Relaxed structures: R-3m RbHoS2(0001) on P-3m1 Pd3P2S8(0001)

6 cells of RbHoS2(0001) on 2 of Pd3P2S8(0001), with [1-100] along [11-20]; the film is strained by −1.5% and −1.5% in the plane and +1.1% along its normal. The learned potential PET-MAD placed the film on the substrate, for up to three pairs of terminations. DFT then relaxed up to 6 Å on each side of the interface, with the rest of the substrate held and the rest of the film rigid, and the same atoms of each slab alone.

The interface (18 Ho, 12 P, 18 Pd, 18 Rb and 84 S atoms), relaxed in r2SCAN+rVV10:
150
Lattice="6.8632 0 0 0 11.8874 0 0 0 60.48" pbc="T T F"
S 3.428 1.979 6.952
S 6.86 7.923 6.952
P 3.432 1.985 8.85
P 0 7.929 8.85
S 1.843 1.07 9.918
S 5.018 1.069 9.92
S 3.434 3.817 9.918
S 1.586 7.013 9.92
S 5.274 7.013 9.918
S 0.002 9.76 9.918
Pd 3.429 0 11.273
Pd 1.711 2.977 11.271
Pd 5.149 2.975 11.276
Pd 6.86 5.944 11.273
Pd 1.717 8.919 11.276
Pd 5.143 8.921 11.271
S 0.001 2.13 12.625
S 1.585 4.881 12.625
S 5.276 4.881 12.629
S 3.433 8.074 12.625
S 1.844 10.824 12.629
S 5.016 10.825 12.625
P 0 3.962 13.687
P 3.432 9.906 13.687
S 3.432 1.981 14.211
S 0 7.925 14.211
S 0 3.962 15.593
S 3.432 9.906 15.593
P 3.432 1.981 16.117
P 0 7.925 16.117
S 1.845 1.065 17.171
S 5.018 1.065 17.171
S 3.432 3.813 17.171
S 1.586 7.009 17.171
S 5.277 7.009 17.171
S 0 9.756 17.171
Pd 3.432 0 18.533
Pd 1.716 2.972 18.533
Pd 5.147 2.972 18.533
Pd 0 5.944 18.533
Pd 1.716 8.915 18.533
Pd 5.147 8.915 18.533
S 0 2.131 19.894
S 1.586 4.878 19.894
S 5.277 4.878 19.894
S 3.432 8.075 19.894
S 1.845 10.822 19.894
S 5.018 10.822 19.894
P 0 3.962 20.948
P 3.432 9.906 20.948
S 3.432 1.981 21.472
S 0 7.925 21.472
S 0 3.962 22.854
S 3.432 9.906 22.854
P 3.432 1.981 23.378
P 0 7.925 23.378
S 5.017 1.058 24.443
S 5.282 7.002 24.449
S 0.008 9.756 24.447
S 1.848 1.069 24.464
S 3.426 3.81 24.456
S 1.584 7.009 24.462
Pd 3.44 0.007 25.818
Pd 1.726 2.968 25.84
Pd 5.135 2.958 25.816
Pd 6.861 5.954 25.826
Pd 1.716 8.915 25.826
Pd 5.162 8.91 25.811
S 6.856 2.118 27.208
S 1.574 4.884 27.231
S 5.254 4.879 27.186
S 3.442 8.071 27.192
S 1.868 10.822 27.215
S 5.042 10.828 27.174
P 6.825 3.955 28.249
P 3.474 9.902 28.26
S 6.729 3.954 30.173
S 3.496 9.899 30.172
Rb 0.555 0.193 30.824
Rb 3.232 4.064 30.772
Rb 0.559 7.798 30.858
S 1.746 9.937 33.036
S 5.21 0.043 33.064
S 1.801 2.059 33.062
S 5.22 3.996 33.143
S 1.795 5.935 33.075
S 5.205 7.941 33.071
Ho 2.932 0.035 34.497
Ho 6.361 2.007 34.54
Ho 2.93 7.956 34.508
Ho 6.333 9.939 34.527
Ho 2.931 3.991 34.621
Ho 6.357 5.98 34.55
S 0.651 0.024 36.036
S 0.647 7.967 36.042
S 4.052 9.941 36.027
S 4.073 1.988 36.061
S 0.635 3.992 36.076
S 4.07 5.998 36.066
Rb 5.214 0.031 38.395
Rb 1.783 2.012 38.395
Rb 5.214 3.993 38.395
Rb 1.783 5.975 38.395
Rb 5.214 7.956 38.395
Rb 1.783 9.937 38.395
S 2.927 0.031 40.75
S 6.358 2.013 40.75
S 2.927 3.994 40.75
S 6.358 5.975 40.75
S 2.927 7.956 40.75
S 6.358 9.938 40.75
Ho 0.64 0.031 42.238
Ho 4.072 2.012 42.238
Ho 0.64 3.994 42.238
Ho 4.072 5.975 42.238
Ho 0.64 7.956 42.238
Ho 4.072 9.937 42.238
S 5.215 0.031 43.726
S 1.783 2.012 43.726
S 5.215 3.993 43.726
S 1.783 5.974 43.726
S 5.215 7.956 43.726
S 1.783 9.937 43.726
Rb 2.927 0.031 46.08
Rb 6.358 2.012 46.08
Rb 2.927 3.993 46.08
Rb 6.358 5.975 46.08
Rb 2.927 7.956 46.08
Rb 6.358 9.937 46.08
S 0.625 0.031 48.409
S 4.081 2.012 48.405
S 0.625 3.994 48.409
S 4.081 5.975 48.405
S 0.625 7.956 48.409
S 4.081 9.937 48.405
Ho 5.195 0.026 49.937
Ho 1.797 2.009 49.913
Ho 5.195 3.989 49.937
Ho 1.797 5.972 49.913
Ho 5.195 7.951 49.937
Ho 1.797 9.934 49.913
S 2.928 0.031 51.42
S 6.358 2.011 51.431
S 2.928 3.993 51.42
S 6.358 5.973 51.431
S 2.928 7.956 51.42
S 6.358 9.936 51.431
Rb 0.651 0.027 53.504
Rb 0.651 3.99 53.504
Rb 0.651 7.952 53.504

The strained slab of R-3m RbHoS2(0001) alone (18 Ho, 18 Rb and 36 S atoms), relaxed in r2SCAN+rVV10:
72
Lattice="6.8632 0 0 0 11.8874 0 0 0 35.84" pbc="T T F"
Rb 3.042 3.988 6.684
Rb 0.604 0.12 6.754
Rb 0.607 7.862 6.754
S 1.771 9.934 8.747
S 5.197 0.036 8.774
S 1.801 2.047 8.793
S 5.213 3.99 8.809
S 1.801 5.933 8.793
S 5.197 7.945 8.773
Ho 2.938 0.027 10.25
Ho 2.938 7.954 10.249
Ho 6.345 2.014 10.256
Ho 6.346 5.966 10.256
Ho 6.334 9.934 10.263
Ho 2.945 3.99 10.371
S 0.645 0.026 11.745
S 0.646 7.954 11.744
S 4.057 9.934 11.75
S 4.075 1.988 11.781
S 0.629 3.99 11.777
S 4.075 5.993 11.781
Rb 5.214 0.028 14.113
Rb 1.783 2.009 14.113
Rb 5.214 3.99 14.113
Rb 1.783 5.971 14.113
Rb 5.214 7.953 14.113
Rb 1.783 9.934 14.113
S 2.927 0.028 16.468
S 6.358 2.009 16.468
S 2.927 3.99 16.468
S 6.358 5.972 16.468
S 2.927 7.953 16.468
S 6.358 9.934 16.468
Ho 0.64 0.028 17.956
Ho 4.072 2.009 17.956
Ho 0.64 3.99 17.956
Ho 4.072 5.971 17.956
Ho 0.64 7.953 17.956
Ho 4.072 9.934 17.956
S 5.215 0.027 19.444
S 1.783 2.009 19.444
S 5.215 3.99 19.444
S 1.783 5.971 19.444
S 5.215 7.952 19.444
S 1.783 9.934 19.444
Rb 2.927 0.028 21.798
Rb 6.358 2.009 21.798
Rb 2.927 3.99 21.798
Rb 6.358 5.971 21.798
Rb 2.927 7.953 21.798
Rb 6.358 9.934 21.798
S 0.625 0.028 24.127
S 4.081 2.009 24.124
S 0.625 3.99 24.127
S 4.081 5.971 24.124
S 0.625 7.953 24.127
S 4.081 9.934 24.124
Ho 1.797 2.006 25.631
Ho 1.797 5.968 25.631
Ho 1.797 9.931 25.631
Ho 5.195 0.023 25.655
Ho 5.195 3.985 25.655
Ho 5.195 7.948 25.655
S 2.928 0.028 27.138
S 6.358 2.007 27.149
S 2.928 3.99 27.138
S 6.358 5.97 27.149
S 2.928 7.952 27.138
S 6.358 9.932 27.149
Rb 0.651 0.024 29.222
Rb 0.651 3.986 29.222
Rb 0.651 7.949 29.222
